Relaxed structures: amorphous Zr54Ta24Ti22 oxide

A learned potential made each cell by melting and quenching, and DFT then relaxed it at 0 K.

A cell of the glass, with its volume free (O68Ta8Ti7Zr17), relaxed in r2SCAN+rVV10:
100
Lattice="10.8952 0 0 0 10.8952 0 0 0 10.8952" pbc="T T T"
O 6.149 5.814 0.101
O 8.921 5.22 0.232
O 2.206 8.385 0.179
O 0.514 6.133 0.449
O 7.114 9.656 0.459
O 8.644 2.818 0.602
O 2.833 2.246 0.742
Zr 4.776 1.623 0.837
Ta 7.236 4.321 0.787
O 4.46 7.603 0.773
Zr 10.566 4.128 1.037
O 1.601 10.868 1.131
Zr 2.483 6.352 1.275
O 9.592 10.638 1.428
O 5.96 3.13 1.546
O 1.728 4.352 1.542
O 9.031 7.848 1.529
Zr 3.243 9.612 1.578
O 0.314 2.102 1.68
Ta 8.165 9.504 1.942
O 4.198 5.459 2.145
Ti 5.741 6.783 2.052
O 4.303 0.324 2.351
O 7.194 5.42 2.375
Ti 1.896 2.861 2.736
O 6.469 8.336 2.713
Zr 0.14 0.116 2.838
O 9.744 4.399 2.854
O 7.266 0.058 3.071
O 1.683 6.576 3.149
O 3.689 8.43 3.131
O 1.401 9.421 3.114
O 3.76 2.836 3.19
O 1.919 1.1 3.539
Zr 4.816 4.488 3.829
O 9.554 9.7 3.762
O 5.437 6.448 3.92
Zr 8.551 5.05 4.221
Ti 1.865 7.984 4.156
Zr 3.772 1.063 4.316
O 1.46 3.686 4.25
O 8.441 7.057 4.314
O 10.338 1.317 4.401
O 6.671 4.194 4.606
Ti 6.715 0.154 4.724
O 5.703 1.873 4.744
Zr 5.252 8.294 4.718
O 4.915 10.366 4.914
O 0.196 7.935 5.208
Ta 9.077 8.547 5.158
O 7.245 9.305 5.27
O 3.17 7.873 5.54
O 8.708 3.368 5.596
O 3.833 4.751 5.578
O 7.824 1.139 5.922
Ti 6.828 2.86 5.936
O 9.656 5.606 6.022
Ta 9.788 1.676 6.09
O 2.98 1.782 6.102
Zr 1.96 3.764 6.216
O 5.504 7.313 6.41
O 0.046 3.11 6.82
O 1.679 5.761 6.803
Zr 3.827 6.466 6.895
O 10.303 0.134 6.971
Zr 0.019 6.89 7.041
O 9.348 8.478 7.041
O 5.427 2.598 7.236
O 7.123 4.372 7.281
Zr 9.145 4.374 7.564
Zr 3.716 1.352 7.995
O 2.861 3.576 8.048
O 8.756 2.39 8.127
O 2.906 10.301 8.055
O 5.353 0.154 8.239
O 0.745 8.288 8.329
Ti 5.715 3.861 8.537
O 5.004 5.525 8.484
O 9.969 5.865 8.631
O 3.408 7.545 8.689
Zr 9.86 9.979 8.7
O 7.926 10.823 9.01
Ta 2.214 9.025 9.189
O 2.188 1.49 9.363
O 5.835 8.296 9.396
O 4.555 2.727 9.74
O 9.139 8.495 9.685
Ta 6.101 10.159 9.705
O 0.761 10.301 9.735
O 7.108 3.58 9.75
Ta 8.198 1.773 9.868
O 9.963 1.016 10.025
Ti 4.844 6.839 9.955
Zr 2.609 3.66 10.068
O 0.58 3.227 10.25
O 3.272 5.531 10.432
O 6.514 1.139 10.631
Ta 0.912 1.184 10.712
Zr 9.729 7.003 10.753
O 4.405 10.465 10.762

A cell of the glass, with its volume free (O70Ta8Ti7Zr18), relaxed in r2SCAN+rVV10:
103
Lattice="10.8106 0 0 0 10.8106 0 0 0 10.8106" pbc="T T T"
Ta 0.97 3.751 0.085
O 5.532 7.792 0.12
O 7.62 5.663 0.157
Ta 7.402 0.998 0.606
O 6.503 10.047 0.561
O 2.619 7.344 0.698
O 8.236 2.807 0.763
O 4.38 2.865 1.188
O 5.059 5.456 1.208
O 10.522 9.704 1.232
O 2.266 4.537 1.33
Zr 9.292 6.169 1.438
Zr 4.016 0.941 1.487
O 0.117 3.343 1.764
Zr 5.766 8.653 2.047
O 6.209 1.424 2.052
Ti 3.92 4.268 2.112
O 8.711 0.631 2.241
O 0.466 6.24 2.179
O 8.859 7.91 2.178
Ti 1.994 7.337 2.416
O 2.414 0.561 2.64
O 4.902 10.317 2.689
Zr 9.107 2.856 2.822
O 8.792 4.792 2.764
Ta 9.43 9.668 2.826
O 3.944 7.912 2.872
O 1.321 8.787 3.195
O 7.399 9.505 3.163
Zr 1.135 4.464 3.31
O 6.198 7.11 3.346
O 2.76 5.843 3.38
O 2.957 3.265 3.475
Zr 6.476 0.505 3.937
O 4.965 4.796 3.945
O 10.732 3.055 4.191
Ta 1.814 10.484 4.179
O 10.532 10.614 4.154
O 7.774 2.285 4.268
Ta 4.387 6.667 4.279
O 9.352 8.535 4.548
O 5.066 1.576 4.816
O 0.397 5.888 4.816
Zr 7.414 7.865 4.786
Zr 4.207 3.323 5.141
O 3.315 9.906 5.103
O 6.044 9.504 5.218
O 1.529 1.104 5.403
O 2.942 7.274 5.429
O 8.043 0.137 5.621
O 2.324 3.72 5.844
O 7.942 6.008 5.774
O 5.58 7 5.822
O 1.006 8.929 5.983
Ti 1.032 6.971 6.106
Zr 0.558 2.653 6.171
Zr 9.892 9.707 6.178
Zr 8.035 2.088 6.327
O 9.417 3.576 6.286
Ti 9.625 5.381 6.637
O 7.987 8.65 6.64
O 6.467 3.455 6.7
O 4.358 4.851 6.695
Zr 3.168 8.978 6.899
Ti 6.625 10.051 6.906
O 10.008 1.111 7.022
O 10.124 7.262 6.994
O 0.578 4.946 7.118
Zr 6.327 5.497 7.058
O 6.49 1.062 7.374
O 4.905 9.867 7.6
O 2.168 6.821 7.678
Zr 2.618 4.507 7.78
O 2.304 10.46 7.805
O 1.539 2.659 8.049
O 8.644 5.463 8.225
O 4.097 2.54 8.346
O 9.743 9.545 8.264
Ti 5.906 2.51 8.469
O 8.256 2.458 8.539
Zr 8.453 7.733 8.458
O 6.507 6.859 8.605
O 7.096 9.435 8.731
Zr 2.531 1.144 9.036
Ti 9.805 1.297 8.953
O 3.715 8.309 9.047
O 6.341 4.265 9.223
O 4.08 5.7 9.362
O 0.555 0.361 9.582
O 1.709 5.105 9.64
Zr 5.318 9.477 9.647
Ta 2.483 7.012 9.674
O 1.02 8.291 9.722
O 10.351 2.825 9.794
Zr 8.551 4.067 9.877
O 6.211 1.533 10.03
Ta 10.461 9.484 10.146
O 8.899 0.288 10.249
O 9.199 7.99 10.29
O 3.88 0.078 10.438
Ta 5.747 5.905 10.354
O 10.143 5.076 10.71
O 2.067 2.227 10.751

A cell of the glass, with its volume free (O68Ta8Ti7Zr17), relaxed in r2SCAN+rVV10:
100
Lattice="10.7913 0 0 0 10.7913 0 0 0 10.7913" pbc="T T T"
O 9.336 9.289 0.042
O 10.741 0.68 0.099
Zr 2.212 6.878 0.944
O 3.932 8.261 0.947
O 6.739 8.556 0.972
O 4.735 1.223 1.21
O 9.121 7.115 1.172
O 7.929 0.086 1.428
O 8.18 4.449 1.417
Ti 4.368 10.082 1.474
O 3.008 5.017 1.632
Ti 8.398 8.876 1.56
Zr 1.03 1.37 1.739
Ti 9.782 5.516 1.765
Zr 4.379 3.296 1.912
O 5.621 5.096 1.908
Zr 5.584 7.145 1.932
O 2.743 10.558 2.037
O 0.745 5.76 2.171
O 2.526 2.512 2.337
O 0.148 3.291 2.423
O 6.268 2.883 2.468
O 1.685 8.044 2.513
O 5.354 9.57 2.946
Zr 7.315 1.26 3.099
Ta 1.825 4.34 3.102
O 9.338 1.367 3.155
Ta 7.153 4.579 3.174
O 7.208 6.71 3.175
O 0.649 0.081 3.266
O 9.143 8.712 3.324
O 4.281 7.151 3.449
O 9.106 5.136 3.646
Zr 2.041 9.404 3.725
O 3.725 3.979 3.816
O 7.818 3.031 4.249
Zr 9.915 3.085 4.3
O 7.582 10.488 4.307
O 2.109 5.729 4.398
Ti 3.953 5.778 4.528
Zr 9.745 10.474 4.472
O 5.569 1 4.648
O 5.923 4.998 4.634
O 1.226 3.203 4.73
Zr 8.364 7.362 4.814
Ta 5.615 9.857 4.871
O 3.657 9.475 5.078
O 0.614 9.312 5.227
O 6.699 8.397 5.531
O 9.923 1.403 5.648
O 10.088 6.836 5.831
O 9.091 9.157 6.019
O 9.682 3.963 6.177
O 4.272 6.309 6.228
Zr 2.444 2.923 6.367
O 4.474 3.397 6.382
O 7.805 5.975 6.43
O 3.311 1.042 6.502
Zr 5.504 1.631 6.707
Zr 5.99 4.906 6.682
O 5.349 10.19 6.85
O 7.496 0.73 6.885
O 1.987 7.936 6.902
Ta 0.031 8.313 6.927
O 6.996 3.192 7.023
Zr 8.898 2.213 7.225
Zr 3.132 9.779 7.197
O 2.16 4.641 7.3
Ti 9.425 5.454 7.344
Zr 7.573 9.564 7.538
O 0.971 10.034 7.833
O 1.208 2.189 7.919
Zr 2.893 6.32 7.898
O 0.08 6.585 8.108
O 4.82 5.327 8.317
O 9.444 8.652 8.32
O 9.327 3.749 8.539
O 9.77 0.893 8.646
O 3.891 8.348 8.554
O 5.157 1.72 8.712
O 6.551 8.257 8.653
O 2.926 0.16 8.934
O 8.502 5.978 9.016
Ta 0.986 0.794 9.067
O 7.467 10.612 9.316
Ti 5.22 8.396 9.8
O 6.571 4.341 9.932
O 3.052 5.971 9.938
Zr 9.852 7.346 9.928
Ta 4.07 1.314 10.122
Ti 4.796 5.058 10.066
Ta 8.39 4.241 10.182
Ta 8.749 0.466 10.44
O 4.846 10.226 10.4
O 0.915 7.628 10.496
O 2.129 1.61 10.607
O 8.399 2.325 10.57
O 4.189 3.312 10.627
O 5.493 6.686 10.645
O 10.111 5.134 10.775

A cell of the glass, with its volume free (O70Ta8Ti7Zr18), relaxed in r2SCAN+rVV10:
103
Lattice="10.8765 0 0 0 10.8765 0 0 0 10.8765" pbc="T T T"
O 2.246 4.436 0.049
O 3.039 1.838 0.125
O 4.924 10.482 0.08
O 8.701 1.883 0.348
Zr 6.929 5.937 0.285
O 8.732 9.39 0.575
Ta 3.602 8.958 0.84
Zr 9.921 0.039 1.029
O 3.34 6.904 1.116
Zr 6.724 9.546 1.127
O 0.437 7.027 1.234
Ta 4.496 1.375 1.277
O 0.945 0.848 1.428
O 7.822 4.198 1.387
Zr 1.502 3.083 1.489
O 6.49 0.667 1.685
Ta 7.552 2.317 1.948
O 2.084 8.828 1.972
O 5.089 8.61 2.097
O 3.565 10.761 2.108
O 6.611 6.337 2.218
O 5.567 2.769 2.252
Ti 2.012 6.893 2.504
O 8.979 1.055 2.612
O 3.143 2.381 2.601
O 10.63 9.699 2.645
O 1.86 5.003 2.674
O 9.188 6.728 2.674
O 0.109 3.214 3.039
O 7.662 9.323 2.951
Zr 1.666 10.582 3.103
O 4.609 5.073 3.331
Zr 8.116 5.207 3.314
Ti 9.999 8.092 3.49
O 8.06 3.088 3.623
Zr 5.239 6.974 3.698
Ti 4.327 3.425 3.755
O 3.191 7.324 3.841
O 0.663 7.07 4.005
Zr 9.737 1.918 4.359
O 0.644 0.899 4.45
Zr 0.969 4.722 4.484
O 5.934 10.806 4.627
O 6.887 5.768 4.698
O 1.959 9.438 4.721
Ta 7.446 9.656 4.731
O 9.76 4.999 4.88
O 5.397 2.764 5.044
O 9.088 8.46 4.961
O 2.92 3.791 5.188
O 6.29 8.169 5.209
O 8.588 0.294 5.281
Ti 1.954 7.915 5.627
O 3.192 0.839 5.725
O 4.544 6.353 5.742
O 0.34 3.101 5.761
O 1.933 5.941 5.932
Zr 5.108 1.079 6.046
O 8.699 2.627 6.091
Zr 1.449 1.412 6.382
Ti 3.497 5.063 6.48
Zr 6.471 6.43 6.606
Ta 9.572 4.297 6.708
O 0.438 8.428 6.696
O 10.584 0.524 7.048
O 3.049 8.239 7.104
O 8.108 5.286 7.154
O 6.656 0.247 7.264
Zr 8.551 1.015 7.345
O 5.405 4.849 7.449
O 0.084 5.092 7.66
O 8.876 9.802 7.85
O 4.991 2.085 7.953
O 6.949 7.688 8.048
Ta 10.781 9.627 7.99
O 1.732 10.464 8.082
O 1.74 2.261 8.264
O 2.988 4.809 8.316
O 4.474 10.447 8.262
O 9.786 2.94 8.375
Ti 3.212 9.247 8.584
O 7.432 2.049 8.817
Zr 5.893 3.629 8.94
Zr 1.102 4.06 9.098
Ta 5.841 0.606 9.173
O 10.312 8.254 9.32
Zr 8.095 8.52 9.394
O 1.38 6.427 9.528
O 7.637 4.411 9.738
O 7.174 10.342 9.832
Zr 1.555 0.888 9.899
O 3.867 7.996 9.854
O 10.622 10.832 9.887
Ti 9.042 3.263 9.995
Zr 3.338 5.959 10.122
O 5.214 5.117 10.315
O 10.284 4.757 10.363
O 8.673 6.747 10.429
O 2.454 9.929 10.385
O 5.548 2.066 10.501
Ta 10.635 6.663 10.471
O 0.478 2.589 10.558
O 6.511 7.913 10.761

A cell of the glass, with its volume free (O70Ta8Ti7Zr18), relaxed in r2SCAN+rVV10:
103
Lattice="10.8583 0 0 0 10.8583 0 0 0 10.8583" pbc="T T T"
O 7.415 0.618 0.147
Zr 8.32 7.965 0.134
O 6.294 8.339 0.073
O 4.35 9.668 0.131
Zr 3.837 1.866 0.193
O 2.335 5.503 0.432
Zr 0.771 7.102 0.422
O 5.238 3.268 0.651
Zr 9.14 4.943 0.85
O 2.17 2.869 1.145
O 9.424 1.598 1.291
O 9.637 6.882 1.262
Zr 2.572 9.846 1.254
O 0.112 4.149 1.43
O 7.145 4.708 1.459
Ti 0.548 2.152 1.677
O 3.609 7.541 1.73
O 0.819 8.825 1.678
O 8.859 9.643 1.68
O 3.861 0.748 1.852
Ta 7.951 0.49 2
O 0.98 0.416 2.177
Ti 2.878 5.87 2.245
Ta 5.92 3.695 2.462
O 4.508 4.99 2.509
O 1.109 6.402 2.451
O 6.54 1.801 2.573
O 9.082 4.604 2.988
O 7.411 7.254 3.096
Zr 10.632 9.826 3.067
O 6.545 10.215 3.127
O 3.352 9.724 3.336
O 0.391 2.681 3.489
O 8.969 0.674 3.637
Zr 4.769 0.838 3.634
Zr 0.347 4.82 3.619
O 2.391 4.641 3.706
O 4.706 2.843 3.954
O 6.427 4.773 4.05
Ti 8.137 5.738 4.061
O 3.428 6.781 4.342
Ta 7.07 8.698 4.295
O 9.998 6.307 4.438
O 9.164 9.143 4.428
O 0.918 8.548 4.453
Ta 2.799 8.509 4.612
Zr 4.368 4.964 4.724
O 0.138 0.114 4.856
O 2.642 1.045 4.972
O 5.424 8.381 5.036
Zr 0.833 2.03 5.38
O 4.92 0.181 5.535
Ta 9.071 0.154 5.499
O 7.906 7.256 5.54
O 7.571 1.63 5.706
O 0.319 4.082 5.748
O 8.208 4.696 5.777
Zr 10.18 7.696 5.867
O 7.402 10.035 5.931
O 3.355 4.251 6.252
O 3.252 9.169 6.292
O 9.943 1.615 6.445
O 5.525 6.069 6.354
Ti 3.214 0.46 6.588
O 0.915 6.81 6.65
O 9.826 9.55 6.936
Zr 6.248 0.705 6.995
Zr 8.46 3.079 6.995
Ta 7.41 6.083 7.12
O 1.87 2.014 7.243
Zr 5.001 8.016 7.179
O 4.423 1.788 7.312
O 9.369 6.46 7.472
Zr 0.21 5.15 7.579
Ta 3.382 3.42 7.911
O 5.591 9.907 7.992
O 6.77 7.538 8.083
O 2.233 10.62 8.064
O 9.912 3.497 8.228
O 7.222 4.474 8.151
O 7.706 1.552 8.337
O 1.89 4.606 8.598
O 4.07 7.548 8.82
Ti 9.786 9.507 8.784
O 4.778 4.053 8.898
Ti 1.434 0.981 9.091
O 10.461 0.299 9.197
O 8.137 9.547 9.455
O 2.587 2.548 9.562
O 5.082 1.071 9.752
O 10.289 8.203 9.937
Zr 9.064 1.814 10.015
Zr 6.063 10.244 9.976
O 10.85 5.401 10.105
Zr 6.371 4.585 10.172
O 7.913 6.129 10.341
O 0.203 2.442 10.409
O 8.23 3.498 10.458
Ti 1.324 4.061 10.514
O 2.159 0.363 10.641
O 2.311 8.236 10.604
Ta 4.316 7.662 10.727
O 5.15 5.997 10.792

A cell of the glass, with its volume free (O68Ta8Ti7Zr17), relaxed in r2SCAN+rVV10:
100
Lattice="10.7824 0 0 0 10.7824 0 0 0 10.7824" pbc="T T T"
O 1.553 5.117 0.003
O 8.118 7.992 0.149
O 10.455 2.377 0.312
O 9.44 5.642 0.277
O 2.366 2.235 0.491
Zr 5.559 4.876 0.639
O 3.395 9.376 0.698
O 8.159 0.41 0.752
Ta 7.135 9.593 0.885
Ti 9.746 7.526 0.987
O 10.132 9.356 0.971
O 8.238 3.283 1.251
Zr 1.447 9.322 1.281
O 3.795 5.975 1.369
O 5.925 0.281 1.692
O 5.565 8.577 1.67
Ti 2.13 5.584 1.812
O 5.516 3.288 1.948
Zr 1.049 2.539 1.985
O 1.202 7.288 2.025
O 0.801 0.412 2.062
Zr 7.287 1.829 2.348
O 0.139 4.369 2.304
O 6.978 5.798 2.262
Zr 8.96 4.837 2.473
O 2.704 3.79 2.586
Ta 4.313 10.204 2.567
O 3.56 1.208 2.725
O 7.822 9.021 2.655
O 9.521 6.804 2.794
O 2.513 9.591 3.027
Zr 6.493 7.461 3.23
O 8.749 0.853 3.322
Ta 4.279 2.925 3.401
O 4.496 7.475 3.618
O 8.265 3.41 3.719
O 10.482 9.202 3.662
O 5.955 1.901 3.881
O 0.569 2.046 3.961
O 2.164 6.041 4.069
Zr 0.522 7.354 4.202
O 5.113 10.216 4.193
Zr 1.049 10.729 4.164
O 4.598 4.605 4.459
Zr 8.703 9.874 4.49
Ti 3.817 6.343 4.767
Zr 9.534 2.273 4.878
O 7.125 8.507 4.978
O 3.909 2.246 5.228
O 1.65 8.655 5.222
O 6.054 6.342 5.355
O 10.263 0.279 5.472
O 10.074 4.333 5.47
O 7.804 0.721 5.588
O 2.443 0.24 5.656
Zr 5.768 1.038 5.76
O 10.202 7.137 5.842
O 6.502 2.938 6.213
O 3.969 7.572 6.312
O 1.512 3.199 6.359
Ta 5.85 4.629 6.384
Ta 5.868 8.126 6.398
O 8.857 9.344 6.627
O 5.326 9.913 6.675
Ta 2.748 1.838 6.777
O 9.766 2.333 6.973
Ti 10.765 3.993 7.027
Zr 2.557 9.281 6.967
O 4.185 4.693 7.215
Ti 10.062 8.144 7.348
Zr 8.839 0.513 7.488
O 4.523 1.364 7.463
O 7.042 5.237 7.641
O 0.994 8.526 7.805
O 2.076 0.401 7.988
O 6.9 0.531 8.014
O 6.623 7.752 8.002
O 1.102 5.346 8.109
O 2.494 2.722 8.649
O 9.435 6.929 8.571
O 3.948 9.291 8.639
Ti 5.329 10.692 8.64
O 9.828 4.319 8.857
Zr 3.032 4.877 8.937
O 9.75 10.178 8.904
O 8.708 1.745 9.34
Zr 7.601 6.339 9.285
O 3.326 6.778 9.343
Ti 0.181 5.875 9.696
Ta 2.662 1.179 9.819
O 4.476 0.854 10.005
O 6.094 9.539 10.034
O 4.389 4.096 10.128
O 7.259 4.431 10.1
Ta 8.928 3.34 10.19
Zr 4.435 8.1 10.27
O 5.914 6.655 10.4
O 1.309 10.656 10.396
O 0.36 7.498 10.471
Zr 10.045 0.319 10.61
